Relaxed surfaces of InSc8S6Se6 (C2/m)

Miller indices refer to the conventional cell with roughly a = 6.6 Å, b = 11.4 Å, c = 13.8 Å, beta = 99.1°. A slab's termination, or an adsorbate's site, needn't be the most stable one. Unless it was free, the lattice is the bulk crystal's, which may come from another functional.

A (001) slab (2 In, 12 S, 16 Sc and 12 Se atoms), relaxed in r2SCAN:
42
Lattice="6.522 0 0 -0.0021 11.2953 0 0 0 28.5492" pbc="T T F"
In 1.112 1.898 7.755
Se 0.002 0.007 9.726
Se 3.278 1.885 9.742
Se 0.001 3.759 9.736
Se 3.254 5.635 9.739
Se 6.507 7.529 9.72
Se 3.255 9.425 9.727
Sc 2.161 7.53 11.148
Sc 5.461 1.872 11.235
Sc 2.192 3.795 11.217
Sc 5.409 5.684 11.177
Sc 5.418 9.389 11.167
Sc 2.181 11.267 11.205
S 4.291 0 12.784
S 1.124 1.938 12.789
S 4.385 3.708 12.787
S 1.008 5.647 12.78
S 4.377 7.591 12.778
S 1.115 9.352 12.776
Sc 3.266 1.881 14.282
Sc 0 3.767 14.282
Sc 6.52 7.529 14.267
Sc 3.254 9.415 14.267
S 2.231 0 15.765
S 5.405 1.943 15.773
S 2.143 3.704 15.771
S 5.512 5.648 15.77
S 2.135 7.587 15.762
S 5.396 9.357 15.76
Sc 4.339 0.029 17.344
Sc 4.328 7.5 17.332
Sc 1.059 9.423 17.314
Sc 1.102 1.906 17.382
Sc 4.359 3.766 17.402
Sc 1.111 5.611 17.372
Se 3.265 1.871 18.822
Se 0.013 3.766 18.829
Se 3.266 5.66 18.81
Se 6.519 7.536 18.814
Se 3.242 9.411 18.807
Se 6.518 11.288 18.823
In 5.408 9.398 20.795

A (13-3) slab (4 In, 24 S, 32 Sc and 24 Se atoms), relaxed in r2SCAN with the first 42 atoms held:
84
Lattice="11.2953 0 0 3.7548 16.1813 0 0 0 23.7739" pbc="T T F"
Se 5.64 14.104 10.204
Se 9.406 14.101 10.204
Se 13.172 14.101 10.201
Sc 3.754 15.93 10.34
Sc 7.53 15.919 10.324
Sc 11.286 15.922 10.331
S 1.939 1.644 10.37
S 9.356 1.645 10.368
S 5.648 1.695 10.451
Sc 3.768 3.499 10.505
Sc 7.525 3.507 10.518
In 7.524 11.594 10.512
S 5.645 5.311 10.572
S 1.937 5.361 10.656
S 9.354 5.362 10.653
Sc 3.761 7.266 10.692
Sc 7.518 7.268 10.699
Sc 11.294 7.258 10.683
Se 5.641 9.086 10.819
Se 9.408 9.084 10.819
Se 13.171 9.086 10.822
Se 3.758 15.853 12.954
Se 7.524 15.853 12.951
Se 11.287 15.855 12.955
Sc 1.883 1.492 13.082
Sc 5.646 1.5 13.091
Sc 9.423 1.489 13.075
S 3.708 3.397 13.118
S 7.586 3.395 13.121
S 11.295 3.447 13.202
Sc 1.876 5.259 13.269
Sc 9.415 5.25 13.256
S 11.292 7.062 13.323
In 13.171 13.345 13.262
S 3.706 7.114 13.404
S 7.584 7.112 13.406
Sc 5.645 9.009 13.434
Sc 9.409 9.017 13.442
Sc 13.165 9.02 13.45
Se 3.76 10.835 13.57
Se 7.523 10.837 13.573
Se 11.288 10.838 13.57
Se 3.705 12.85 6.6
Se 11.28 12.718 6.823
In 13.255 10.606 7.244
Se 7.563 12.496 7.261
S 11.298 3.589 7.568
Sc 5.701 14.149 7.617
Sc 9.363 14.251 7.613
Sc 13.12 14.302 7.577
S 7.375 16.141 7.637
S 7.634 0.038 7.677
S 11.288 0.088 7.684
Sc 1.902 1.796 7.926
Sc 9.384 1.808 7.927
S 3.681 3.62 7.89
S 7.613 3.637 7.898
Se 3.76 7.195 7.986
Se 7.524 7.202 7.997
Se 11.298 7.225 7.996
Sc 5.649 5.397 8.086
Sc 1.854 5.422 8.158
Sc 9.432 5.435 8.156
Sc 3.791 3.336 15.616
Sc 7.508 3.322 15.618
Sc 11.291 3.36 15.688
Se 5.642 1.533 15.778
Se 1.884 1.562 15.788
Se 9.416 1.555 15.776
Sc 7.556 6.95 15.846
Sc 3.742 6.962 15.848
S 1.964 5.138 15.884
S 9.327 5.121 15.876
S 5.652 8.67 16.09
S 9.306 8.72 16.097
S 13.32 8.798 16.137
S 5.642 5.169 16.206
Sc 7.574 10.637 16.197
Sc 11.331 10.688 16.161
Sc 3.699 10.79 16.157
Se 13.131 12.443 16.513
In 7.439 14.333 16.529
Se 9.415 12.221 16.951
Se 5.694 12.089 17.174

A (13-2) slab (4 In, 24 S, 32 Sc and 24 Se atoms), relaxed in r2SCAN with the first 34 atoms held:
84
Lattice="11.2953 0 0 -1.8923 14.6897 0 0 0 27.006" pbc="T T F"
Sc -0.001 3.656 11.344
Sc 3.763 3.662 11.354
Sc 7.519 3.663 11.362
Se 1.877 5.426 11.824
Se 5.643 5.427 11.821
Se 9.409 5.424 11.82
In 7.525 7.948 11.988
Se 1.878 10.469 12.152
Se 5.641 10.471 12.156
Se 9.408 10.468 12.155
Sc -0.008 12.233 12.622
Sc 3.755 12.239 12.632
Sc 7.531 12.232 12.614
S 1.817 14.097 13.014
S 5.695 14.095 13.016
S 9.404 14.131 13.105
Sc 1.878 1.208 13.51
Sc 9.417 1.203 13.496
S -0.002 2.97 13.901
S 3.707 3.005 13.99
S 7.585 3.003 13.992
Sc 1.87 4.869 14.392
Sc 5.647 4.862 14.374
Sc 9.41 4.868 14.384
Se 3.761 6.63 14.85
Se -0.006 6.632 14.851
Se 7.524 6.631 14.854
In 1.877 9.153 15.018
Se -0.008 11.676 15.186
Se 3.759 11.674 15.185
Se 7.525 11.675 15.182
Sc 1.883 13.437 15.644
Sc 5.639 13.438 15.652
Sc 9.402 13.444 15.662
S 0.09 0.685 7.656
Se -0.096 11.059 7.678
Sc -0.1 13.666 7.857
S 3.702 0.55 7.988
S 7.528 0.602 8.034
Sc 9.413 2.194 8.515
Sc 1.835 2.324 8.54
Sc 5.738 2.279 8.501
Se 3.612 9.611 8.635
Se -0.027 4.117 8.7
Se 3.777 4.106 8.665
Se 7.575 4.082 8.706
In 2.079 6.616 9.017
Se 7.599 9.376 8.95
Sc 5.646 10.888 9.618
Sc 9.246 11.147 9.623
Sc 1.901 11.162 9.596
S 7.408 12.828 10.035
S 3.731 12.922 10.084
S -0.012 13.075 10.233
Sc 5.669 14.615 10.449
Sc 3.78 0.025 10.555
S 1.931 1.827 11.002
S 5.663 1.769 10.955
S 9.379 1.772 10.987
S 1.915 0.638 16.019
S 9.364 0.584 16.004
S 5.631 0.642 16.051
Sc 7.514 2.386 16.451
Sc 3.733 2.486 16.557
S 9.414 4.026 16.773
S 5.671 4.179 16.922
S 1.994 4.272 16.971
Sc 7.501 5.938 17.41
Sc 0.156 5.954 17.383
Sc 3.756 6.213 17.388
In 7.323 10.484 17.989
Se 1.803 7.725 18.056
Se 1.827 13.019 18.3
Se 5.625 12.995 18.341
Se 9.429 12.984 18.306
Se 5.79 7.49 18.371
Sc 5.556 0.131 18.505
Sc 9.459 0.087 18.466
Sc 1.882 0.216 18.491
S 3.766 1.809 18.972
S 7.592 1.86 19.018
Sc 9.502 3.435 19.149
Se 9.497 6.042 19.328
S -0.091 1.726 19.35

A (201) slab (4 In, 24 S, 32 Sc and 24 Se atoms), relaxed in r2SCAN with the first 34 atoms held:
84
Lattice="11.2971 0 0 5.6486 14.695 0 0 0 27.014" pbc="T T F"
Sc 3.777 9.823 11.364
Sc 7.52 9.823 11.364
Sc 11.297 9.823 11.36
Se 5.649 8.056 11.828
Se 9.412 8.058 11.828
Se 13.182 8.058 11.828
In 11.297 5.536 11.993
Se 1.885 3.013 12.157
Se 5.649 3.015 12.157
Se 9.412 3.013 12.157
Sc 3.777 1.248 12.621
Sc 7.52 1.248 12.621
Sc 11.297 1.248 12.626
S 7.587 14.08 13.019
S 15.007 14.08 13.019
S 11.297 14.041 13.109
Sc 9.405 12.279 13.507
Sc 13.189 12.279 13.507
S 11.297 10.517 13.905
S 7.587 10.478 13.995
S 15.007 10.478 13.995
Sc 5.649 8.615 14.388
Sc 9.425 8.615 14.393
Sc 13.169 8.615 14.393
Se 11.297 6.848 14.857
Se 3.763 6.85 14.857
Se 7.534 6.85 14.857
In 5.649 4.328 15.021
Se 3.763 1.805 15.186
Se 7.534 1.805 15.186
Se 11.297 1.807 15.186
Sc 1.872 0.04 15.65
Sc 9.425 0.04 15.65
Sc 5.649 0.04 15.654
Se 7.483 2.428 7.68
S 11.397 12.818 7.675
Sc 13.113 14.516 7.857
S 7.536 12.877 8.037
S 15.004 12.931 7.994
Sc 13.124 11.149 8.541
Sc 5.723 11.22 8.514
Sc 9.443 11.299 8.523
Se 3.878 3.975 8.719
Se 3.796 9.383 8.673
Se 7.563 9.385 8.704
Se 11.251 9.401 8.72
Se 11.185 3.993 8.86
In 5.482 6.841 9.01
Sc 5.515 2.299 9.615
Sc 9.463 2.343 9.612
Sc 1.901 2.587 9.619
S 3.665 0.641 10.05
S 11.281 0.564 10.08
S 7.53 0.41 10.234
Sc 7.571 13.563 10.446
Sc 15.077 13.465 10.561
S 5.669 11.718 10.969
S 9.37 11.712 10.996
S 13.237 11.658 11.003
S 5.628 12.84 16.044
S 13.224 12.846 16.018
S 9.357 12.9 16.011
Sc 7.518 11.093 16.453
Sc 15.024 10.995 16.568
S 9.416 9.453 16.78
S 5.665 9.299 16.934
S 13.281 9.222 16.964
Sc 3.747 7.276 17.395
Sc 7.483 7.52 17.402
Sc 11.431 7.564 17.399
In 11.464 3.022 18.004
Se 5.761 5.87 18.154
Se 1.853 0.48 18.341
Se 5.695 0.462 18.294
Se 9.383 0.478 18.31
Se 13.068 5.888 18.295
Sc 5.574 13.338 18.5
Sc 13.151 13.259 18.49
Sc 9.47 13.409 18.473
S 7.59 11.627 19.02
S 15.058 11.681 18.977
Sc 9.481 10.042 19.157
Se 9.463 7.435 19.334
S 11.198 11.74 19.339

A (101) slab (4 In, 24 S, 32 Sc and 24 Se atoms), relaxed in r2SCAN with the first 42 atoms held:
84
Lattice="11.2971 0 0 0 16.1887 0 0 0 23.7681" pbc="T T F"
Se 1.885 9.092 10.199
Se 5.649 9.094 10.199
Se 9.412 9.092 10.199
Sc 0 7.271 10.329
Sc 3.777 7.271 10.325
Sc 7.52 7.271 10.325
S 5.649 5.312 10.448
S 1.938 5.367 10.367
S 9.359 5.367 10.367
Sc 3.757 3.506 10.51
Sc 7.54 3.506 10.51
In 0 11.601 10.51
S 5.649 1.701 10.571
S 1.938 1.646 10.652
S 9.359 1.646 10.652
Sc 0 15.931 10.69
Sc 3.777 15.93 10.694
Sc 7.52 15.93 10.694
Se 1.885 14.11 10.82
Se 5.649 14.108 10.82
Se 9.412 14.11 10.82
Se 0 7.341 12.949
Se 3.763 7.339 12.948
Se 7.534 7.339 12.948
S 3.71 3.614 13.116
S 7.587 3.614 13.116
Sc 1.872 5.518 13.074
Sc 5.649 5.518 13.078
Sc 9.425 5.518 13.074
S 0 3.559 13.197
Sc 1.892 1.753 13.259
Sc 9.405 1.753 13.259
In 5.649 9.848 13.259
S 0 16.136 13.32
Sc 1.872 14.177 13.443
Sc 5.649 14.177 13.439
Sc 9.425 14.177 13.443
S 3.71 16.081 13.401
S 7.587 16.081 13.401
Se 0 12.355 13.569
Se 3.763 12.356 13.569
Se 7.534 12.356 13.569
Se 3.845 10.422 6.753
Se 7.452 10.422 6.753
Se 0 10.587 7.072
In 5.649 12.583 7.462
S 0 3.418 7.567
Sc 5.649 8.784 7.555
Sc 1.895 9.003 7.606
Sc 9.402 9.003 7.606
S 0 6.947 7.658
S 3.629 6.988 7.676
S 7.668 6.988 7.676
S 3.677 3.376 7.894
S 7.62 3.376 7.894
Sc 1.905 5.205 7.925
Sc 9.392 5.205 7.925
Se 0 15.97 8.005
Se 3.77 15.994 7.989
Se 7.527 15.994 7.989
Sc 5.649 1.612 8.087
Sc 1.855 1.575 8.155
Sc 9.442 1.575 8.155
Sc 3.794 3.685 15.613
Sc 7.503 3.685 15.613
Sc 0 3.648 15.682
Sc 3.744 0.055 15.843
Sc 7.553 0.055 15.843
Se 1.879 5.455 15.779
Se 5.649 5.478 15.763
Se 9.418 5.455 15.779
S 1.971 1.884 15.874
S 9.326 1.884 15.874
S 2.019 14.461 16.093
S 5.649 14.502 16.11
S 9.278 14.461 16.093
S 5.649 1.841 16.201
Sc 3.754 12.445 16.162
Sc 7.543 12.445 16.162
Sc 0 12.664 16.213
In 0 8.866 16.306
Se 5.649 10.861 16.696
Se 1.804 11.026 17.015
Se 9.493 11.026 17.015

A (201) slab (4 In, 24 S, 32 Sc and 24 Se atoms), relaxed in r2SCAN with the first 29 atoms held:
84
Lattice="11.2971 0 0 5.6486 14.695 0 0 0 26.8496" pbc="T T F"
S 1.938 1.801 11.505
S 9.359 1.801 11.505
S 5.649 1.762 11.595
Sc 3.757 0 11.993
Sc 7.54 0 11.993
S 11.297 12.933 12.391
S 7.587 12.894 12.481
S 15.007 12.894 12.481
Sc 5.649 11.031 12.874
Sc 9.425 11.031 12.878
Sc 13.169 11.031 12.878
Se 3.763 9.266 13.343
Se 7.534 9.266 13.343
Se 11.297 9.264 13.343
In 5.649 6.743 13.507
Se 3.763 4.221 13.671
Se 7.534 4.221 13.671
Se 11.297 4.223 13.671
Sc 1.872 2.456 14.136
Sc 5.649 2.456 14.14
Sc 9.425 2.456 14.136
S 3.71 0.593 14.533
S 7.587 0.593 14.533
S 11.297 0.554 14.623
Sc 7.54 13.487 15.021
Sc 15.054 13.487 15.021
S 5.649 11.725 15.419
S 9.359 11.686 15.509
S 13.235 11.686 15.509
Se 3.831 5.867 6.791
Se 7.466 5.867 6.791
In 5.649 8.03 7.119
Se 11.297 6.255 7.227
Sc 5.649 4.44 7.956
Sc 1.901 4.752 8.074
Sc 9.396 4.752 8.074
S 3.621 2.809 8.53
S 7.676 2.809 8.53
S 11.297 2.827 8.535
S 5.649 14.024 9.124
Sc 1.884 1.134 9.156
Sc 9.414 1.134 9.156
S 9.326 14.06 9.444
S 13.269 14.06 9.444
In 11.297 7.741 9.855
Sc 7.508 12.344 10.044
Sc 15.087 12.344 10.044
Sc 11.297 12.393 9.969
Se 5.649 10.548 10.216
Se 9.423 10.577 10.198
Se 13.171 10.577 10.198
Se 5.649 5.378 10.4
Se 9.397 5.444 10.579
Se 13.198 5.444 10.579
Sc 3.792 3.642 11.06
Sc 7.505 3.642 11.06
Sc 11.297 3.689 11.133
Sc 11.297 9.746 15.914
Sc 3.787 9.803 15.998
Sc 7.51 9.803 15.998
Se 9.402 8.031 16.46
Se 13.192 8.031 16.46
Se 5.649 8.078 16.557
Se 1.875 2.911 16.799
Se 5.649 2.946 16.766
Se 9.422 2.911 16.799
Sc 3.803 1.149 16.977
Sc 7.494 1.149 16.977
Sc 11.297 1.113 17.048
In 11.297 5.803 17.37
S 7.624 14.127 17.547
S 14.971 14.127 17.547
Sc 9.401 12.321 17.874
Sc 13.193 12.321 17.874
S 11.297 14.166 17.895
S 7.658 10.682 18.462
S 11.297 10.685 18.46
S 14.937 10.682 18.462
Sc 9.346 8.732 19.021
Sc 13.248 8.732 19.021
Sc 5.649 8.853 19.12
Se 11.297 7.279 19.871
Se 3.788 7.592 20.241
Se 7.509 7.592 20.241
